Relaxed structures from a DFT study of an O vacancy near the interface of amorphous HfO2 on amorphous In3GaZn2O8

They can include metastable forms and reference structures, such as a clean host or a free molecule. Learned potentials proposed many of the starting structures, and made any amorphous part.

A periodic cell (Ga20Hf80In60O319Zn40), relaxed in HSE06:
519
Lattice="11 11 0 -11 11 0 0 0 26.6804" pbc="T T T"
O -5.784 14.365 0.039
O 4.34 5.882 0.331
In 1.699 9.273 0.263
O 4.343 16.759 0.324
In 1.734 20.232 0.259
O -5.95 10.974 0.505
O 5.037 11.064 0.544
O -7.51 8.274 0.724
O 3.467 8.344 0.721
Ga 0.817 15.08 0.748
Ga 0.84 4.085 0.753
O -0.487 5.406 0.923
In -1.366 12.828 0.947
O -0.515 16.388 0.907
In -1.355 1.836 0.955
O 0.391 7.811 1.123
Zn -5.984 12.784 1.133
Zn 5.07 12.92 1.122
O 0.449 18.751 1.095
O -3.965 5.298 1.432
Zn -4.101 7.377 1.41
Zn 6.916 7.463 1.439
O -3.949 16.391 1.409
O -3.593 9.691 1.476
O 7.439 9.684 1.467
O -2.153 7.361 1.566
O -2.116 18.389 1.584
In -1.401 9.404 1.783
In -1.384 20.418 1.796
O 0.616 2.591 1.916
O 0.693 10.24 1.9
In 1.9 11.968 1.933
O 0.588 13.599 1.909
O 0.697 21.188 1.889
O 1.942 5.088 1.953
In -6.146 9.506 1.975
In 4.821 9.564 1.969
In -9.115 11.922 1.96
Zn -5.23 15.112 2.038
O 1.938 16.066 1.957
In 3.644 6.578 2.117
In 3.658 17.519 2.099
Zn -3.784 11.424 2.343
Zn 7.214 11.425 2.294
In -2.096 5.269 2.356
Ga 0.72 6.471 2.395
O 3.56 13.176 2.444
O -4.557 13.279 2.442
In -2.118 16.287 2.357
Ga 0.738 17.455 2.404
O -1.759 11.416 2.454
O 9.243 11.424 2.494
O -7.457 13.112 2.487
O 6.46 13.304 2.517
Zn 5.954 15.15 2.493
O -1.809 3.208 2.769
O -5.618 7.613 2.756
O 5.367 7.676 2.755
O -1.83 14.234 2.78
O -7.895 10.389 2.944
O 3.091 10.442 2.945
Zn 3.054 3.837 3.247
O 4.637 5.039 3.329
O 2.094 7.384 3.265
Zn 3.006 14.831 3.28
O 2.119 18.349 3.285
O 5.755 10.741 3.548
O 4.594 16.046 3.462
O -5.265 10.698 3.565
O -0.52 6.008 3.655
In 1.497 9.274 3.687
O -0.499 16.962 3.655
In 1.519 20.24 3.706
O -0.776 9.131 3.881
Zn -6.833 11.819 3.922
Zn 4.193 11.872 3.867
Zn -3.326 13.545 3.903
O -0.735 20.1 3.896
In 0.032 3.301 4.003
Zn 7.791 13.428 3.975
In -0.023 14.399 4.019
O -3.116 5.621 4.236
O 0.7 1.227 4.318
O 0.632 12.334 4.331
O -3.074 16.656 4.262
In 9.933 11.119 4.539
In -1.079 11.16 4.497
In 5.768 6.558 4.596
O 1.862 3.998 4.721
In -5.251 6.589 4.669
In -1.788 7.408 4.653
In -1.78 18.401 4.66
O 7.262 8.117 4.824
O -3.029 11.72 4.848
O 1.83 15.033 4.76
O -3.745 8.101 4.876
O 7.999 11.672 4.954
In -4.394 9.943 5.316
In 6.592 9.936 5.312
O 3.434 12.336 5.521
O -1.201 3.629 5.615
O 3.804 6.902 5.643
O -7.472 12.263 5.63
O -3.959 14.146 5.65
O 1.794 9.305 5.733
O 7.048 14.083 5.678
O -1.207 14.706 5.686
O 3.82 17.96 5.679
Ga -2.915 4.635 5.835
O -9.165 9.362 5.765
Ga -2.92 15.689 5.877
In 2.579 5.258 6.198
In 2.593 16.313 6.199
O -4.694 5.502 6.341
O 4.693 9.709 6.304
In -9.434 11.969 6.28
In 1.492 12.115 6.272
O -4.691 16.566 6.326
O -6.224 9.706 6.437
O -1.111 7.897 6.539
Ga -7.66 8.512 6.547
Ga 3.305 8.463 6.484
O -0.406 11.047 6.528
O 10.626 10.98 6.536
O -1.123 18.86 6.56
In -3.341 12.46 6.818
Ga 4.211 11.398 6.921
Zn -5.502 14.621 6.878
Zn 5.477 14.588 6.855
Zn 0.265 9.186 6.971
In 7.574 12.417 6.963
Zn 0.274 20.12 6.983
Ga -6.665 11.407 7.092
O -3.517 10.396 7.15
O 7.374 10.358 7.202
O -2.182 5.247 7.434
O 5.514 12.578 7.409
O 3.812 4.269 7.478
O 0.997 5.463 7.469
O -5.343 12.612 7.481
O 3.814 15.288 7.468
O -2.229 16.269 7.531
O 1.01 16.537 7.466
In -0.423 3.903 7.645
In -0.402 14.992 7.676
O 0.847 2.168 7.906
Ga -1.826 6.969 7.909
O 2.679 11.255 7.896
O -8.24 11.215 7.996
O 0.797 13.235 7.953
Ga -1.886 18.023 7.972
O -1.948 2.285 8.063
O -2.006 13.282 8.101
Zn -4.756 17.142 8.128
Zn -4.664 6.015 8.165
O 2.766 8.106 8.217
O 2.76 19.101 8.243
In -0.729 11.604 8.584
In 10.279 11.572 8.565
O -3.451 7.483 8.69
O 7.499 7.566 8.728
O 6.299 15.063 8.808
O -4.719 15.165 8.75
O 0.411 9.77 8.873
O 0.407 20.741 8.87
Zn 1.472 6.687 8.954
In -3.961 9.522 8.968
Zn 1.442 17.712 8.987
In 6.969 9.671 9.089
O -0.581 6.987 9.265
Zn -8.85 12.883 9.35
O -0.61 18.061 9.314
Zn 5.348 12.35 9.43
In 4.273 4.457 9.537
In 2.589 9.783 9.514
O -5.687 10.575 9.536
Zn -5.348 12.509 9.512
Zn 2.001 12.988 9.466
In 4.261 15.473 9.514
In -8.521 9.724 9.583
O 4.95 10.409 9.574
In -2.923 14.637 9.612
In -2.999 3.353 9.738
O -2.051 10.092 9.674
O 8.975 10.054 9.729
O 7.227 12.27 9.721
O -0.979 4.208 9.771
O -5.764 6.409 9.819
O 5.226 6.446 9.817
O -0.902 15.302 9.789
O -7 13.431 9.865
O 3.893 13.481 9.911
O 2.64 5.642 10.246
Ga -0.498 8.761 10.248
O 2.617 16.631 10.247
Ga -0.582 19.818 10.276
O -3.691 12.882 10.375
O -0.604 1.177 10.523
O -0.68 12.219 10.572
O 1.32 8.026 10.695
O 2.265 11.44 10.741
O 1.35 19.07 10.741
Ga -1.205 5.876 10.76
O -8.719 11.425 10.764
Ga -1.173 16.928 10.828
In -4.038 7.003 10.997
In 6.986 7.045 10.968
In 3.751 7.171 11.145
O -4.308 9.022 11.127
O 6.583 9.065 11.136
O -2.981 16.248 11.136
O 1.65 2.949 11.169
O -3 5.247 11.152
In -2.511 11.469 11.227
In 8.475 11.591 11.235
In 3.724 18.155 11.162
O -1.841 7.642 11.275
O -7.31 9.157 11.34
O 1.462 13.918 11.277
O -1.902 18.677 11.347
O 3.531 9.14 11.547
Ga -5.756 10.139 11.45
Ga 5.117 10.128 11.544
In -0.392 3.012 11.569
O -2.497 2.701 11.757
Zn 0.715 11.374 11.839
In -0.613 13.98 11.806
Zn -10.278 11.363 11.865
In -7.442 12.886 11.899
O -0.248 9.658 12.033
In 3.509 12.914 11.955
In 2.048 4.753 12.11
O -0.132 5.208 12.149
O -6.931 15.045 12.078
In 1.936 15.759 12.098
O -0.251 20.668 12.076
O -5.603 11.843 12.246
O 5.375 11.881 12.22
O 3.941 15.043 12.159
O -0.012 16.609 12.233
O -5.624 6.712 12.54
O 5.413 6.726 12.522
In 1.311 8.32 12.771
In 1.207 19.241 12.825
Zn -2.981 4.192 12.904
Zn -2.769 14.994 12.878
O -2.977 10.665 13.018
O 8.002 10.708 13.003
O 2.584 6.582 13.149
In -1.901 8.752 13.055
In -1.942 19.822 13.112
O -0.18 1.517 13.163
O -0.188 12.335 13.247
Ga -5.914 16.032 13.206
O 2.613 17.607 13.172
Ga 4.913 16.073 13.284
O -8.379 12.009 13.563
O 2.605 12.011 13.6
O -5.809 9.819 13.672
O 5.179 9.85 13.673
O -4.485 15.035 13.734
O -0.311 7.473 13.833
O 6.354 15.085 13.786
O 1.233 3.921 13.935
Zn -5.139 8.023 13.967
Zn 5.831 8.033 13.971
O 1.107 14.931 13.961
O -0.384 18.613 14.031
O -3.282 7.688 14.063
O 7.683 7.769 14.132
Hf -4.659 11.375 14.212
Hf 6.343 11.405 14.209
Zn -7.629 10.363 14.319
Zn 3.349 10.363 14.344
O -1.819 4.589 14.404
Hf -0.037 5.559 14.35
Hf -0.054 16.652 14.413
O -1.833 15.711 14.493
O 2.238 8.742 14.635
O 2.222 19.773 14.641
Hf 1.208 2.025 14.686
Zn 9.79 11.769 14.718
Hf 1.151 13.029 14.702
Zn -1.199 11.638 14.807
O 4.382 5.272 14.931
O 4.305 16.299 15.03
O -5.785 12.915 15.075
O 5.207 12.921 15.101
Hf 3.137 6.956 15.301
Hf 3.139 18.013 15.348
O -10.502 10.984 15.399
O -2.939 11.369 15.41
O 8.076 11.448 15.378
O 0.516 10.928 15.481
Zn -2.71 6.714 15.567
Zn -2.717 17.694 15.555
O -0.544 2.466 15.666
O -6.095 7.968 15.674
O 4.874 7.953 15.677
O -0.603 13.421 15.671
Hf -5.144 14.875 15.727
O 1.491 5.88 15.796
Hf 5.82 14.893 15.771
O 1.482 16.944 15.827
O -0.986 5.947 16.235
O -5.164 10.765 16.193
O 5.874 10.76 16.189
O -8.521 13.405 16.229
O 2.449 13.366 16.238
O -7.887 10.739 16.282
O 3.145 10.692 16.308
O -0.987 16.986 16.339
Hf -1.752 3.872 16.435
O -4.036 5.438 16.383
O -3.49 13.781 16.365
O 7.485 13.803 16.383
O -4.037 16.424 16.393
Hf -1.741 14.88 16.454
Hf 1.407 9.705 16.722
Hf -9.628 9.755 16.671
Hf -6.646 12.224 16.841
Hf 4.342 12.209 16.849
O -3.35 7.934 17.059
O 7.634 7.928 17.07
O 2.469 7.786 17.238
Hf -5.182 8.935 17.202
Hf 5.808 8.921 17.194
Hf -3.208 11.915 17.325
Hf 7.783 11.912 17.309
O -6.26 14.377 17.322
O 4.666 14.389 17.341
O 2.508 18.852 17.274
O -0.2 8.276 17.398
O -0.184 19.319 17.403
O 0.133 4.123 17.604
Hf 0.66 6.408 17.626
O 0.14 15.096 17.607
O -1.524 10.681 17.685
O 9.469 10.69 17.667
Hf 0.649 17.439 17.664
Hf 1.999 3.317 17.913
Hf 2.018 14.312 17.919
O -1.756 2.082 18.247
O -2.361 4.663 18.22
O -2.379 15.63 18.244
Hf -3.918 6.025 18.348
Hf -1.952 8.804 18.349
O -5.046 12.267 18.336
O 5.947 12.268 18.326
O -1.752 13.066 18.268
Hf -1.96 19.809 18.336
O -5.686 7.393 18.429
O 5.316 7.385 18.439
Hf -3.918 17.015 18.35
O -6.503 9.896 18.527
O 4.503 9.882 18.538
O -3.778 10.016 18.521
O 7.222 10.022 18.519
O -9.709 10.69 18.474
O 1.307 10.65 18.512
O 2.193 5.175 18.713
O -7.629 12.917 18.682
O 3.37 12.887 18.683
O 2.186 16.184 18.714
O 0.894 2.14 19.13
O 0.908 13.122 19.133
Hf -0.517 0.57 19.231
Hf -0.507 11.561 19.242
O -5.023 15.819 19.349
O 5.98 15.813 19.325
Hf -0.948 3.683 19.435
Hf 3.659 8.143 19.436
Hf -7.385 8.151 19.372
Hf -5.749 14.001 19.449
Hf 5.247 13.997 19.444
Hf -0.945 14.67 19.444
O -0.294 5.894 19.507
O -2.65 7.188 19.5
O -0.309 16.877 19.512
O -2.644 18.186 19.494
O 1.502 18.723 19.742
O 1.547 7.733 19.773
O -0.974 9.48 20.009
Hf -5.102 10.697 20.029
Hf 5.902 10.697 20.026
O -0.986 20.499 20
Hf -8.495 11.687 20.086
Hf 2.506 11.68 20.097
O -4.166 13.453 20.518
O 6.831 13.455 20.516
Hf 1.545 5.787 20.637
Hf 1.536 16.784 20.636
O -1.162 1.95 20.71
O -2.273 4.51 20.735
O 3.648 6.543 20.678
O -8.279 9.718 20.73
O -6.479 12.039 20.728
O 4.527 12.038 20.727
O -1.156 12.939 20.712
O 3.627 17.577 20.656
O 2.737 9.729 20.775
O -2.263 15.502 20.756
O -5.922 9.031 20.904
O 5.08 9.025 20.919
O 0.495 4 21.033
O -10.352 11.197 21.002
O 0.646 11.189 21.016
O 0.502 14.992 21.033
Hf -1.682 6.35 21.136
O 4.301 14.694 21.143
Hf -1.69 17.352 21.136
Hf 0.724 9.081 21.199
O -6.675 14.69 21.185
Hf 0.714 20.084 21.184
O -3.669 10.641 21.376
O 7.327 10.649 21.38
O -8.686 12.933 21.721
O 2.312 12.928 21.723
O 0.125 6.983 21.887
O 0.113 17.989 21.882
Hf -3.52 14.507 22
Hf 7.495 14.499 22
Hf 0.331 2.158 22.077
O -2.945 7.608 22.097
Hf 0.329 13.15 22.08
O -2.945 18.63 22.092
Hf 4.401 16.498 22.217
Hf 4.394 5.487 22.267
O -4.582 5.216 22.386
O -4.585 16.233 22.394
O 2.261 5.625 22.548
O 2.265 16.642 22.535
Hf -7.089 9.129 22.583
Hf 3.909 9.167 22.613
Hf -2.777 9.522 22.651
Hf 8.233 9.544 22.656
Hf -6.836 13.147 22.668
Hf 4.164 13.16 22.65
O 1.976 8.564 22.837
O -0.76 9.396 22.799
O 1.971 19.562 22.81
O -0.754 20.421 22.797
O -2.134 5.366 23.08
O -6.793 11.024 23.117
O 4.224 11.061 23.132
O -2.142 16.388 23.089
O -2.1 2.627 23.286
O -6.191 7.367 23.269
O 4.808 7.401 23.285
O -4.797 13.363 23.266
O 6.203 13.372 23.264
O -2.088 13.63 23.259
O 4.045 15.06 23.627
O 0.624 0.69 23.727
O 0.606 11.684 23.724
O -6.936 15.043 23.69
O 0.431 3.255 23.82
Hf -3.729 6.593 23.799
Hf 1.356 6.868 23.823
O 0.435 14.258 23.815
Hf -3.734 17.618 23.783
Hf 1.358 17.873 23.82
O -2.369 10.915 24.221
O -3.715 8.659 24.254
O 7.305 8.669 24.255
O 8.634 10.928 24.251
Hf -1.269 15.215 24.532
Hf -1.275 4.224 24.553
Hf -3.429 12.691 24.65
O -7.764 12.814 24.581
O 3.217 12.853 24.566
Hf -0.482 10.252 24.683
Hf 7.546 12.718 24.678
Hf -0.467 21.266 24.689
O -7.256 9.181 24.842
O -0.055 5.919 24.916
O 3.741 9.245 24.854
O -4.862 11.217 24.939
O -0.069 16.924 24.901
O -5.23 5.803 25.003
O 5.754 5.83 24.998
O 2.828 6.322 25.044
O 6.152 11.206 24.952
O 2.815 17.305 25.044
O 0.589 8.514 25.244
O 0.604 19.518 25.235
Hf 1.189 1.92 25.263
Hf -6.874 11.092 25.253
Hf 4.142 11.155 25.279
Hf 1.173 12.905 25.264
O -2.948 3.517 25.497
O -2.575 6.261 25.478
O -2.976 14.516 25.451
O -2.595 17.275 25.491
Hf -6.498 7.381 25.59
Hf 4.5 7.449 25.593
Hf 3.845 15.329 25.593
Hf 3.866 4.412 25.651
Hf -3.711 9.906 26.08
Hf 7.326 9.912 26.067
O -0.136 0.593 26.193
O -0.39 3.139 26.215
O -1.707 9.164 26.214
O -0.144 11.571 26.189
O -0.416 14.123 26.196
O -1.676 20.165 26.218
O 2.175 3.545 26.268
Zn -4.249 4.677 26.312
O 2.152 14.522 26.279
Zn -4.099 15.84 26.258
Hf -0.973 7.123 26.362
O 5.271 14.177 26.376
Hf -0.956 18.123 26.367
O -4.94 8.294 26.547
O 6.061 8.341 26.54
O -8.607 11.287 26.519
O 2.38 11.327 26.509
O -3.026 11.969 26.591
O 7.97 11.974 26.633
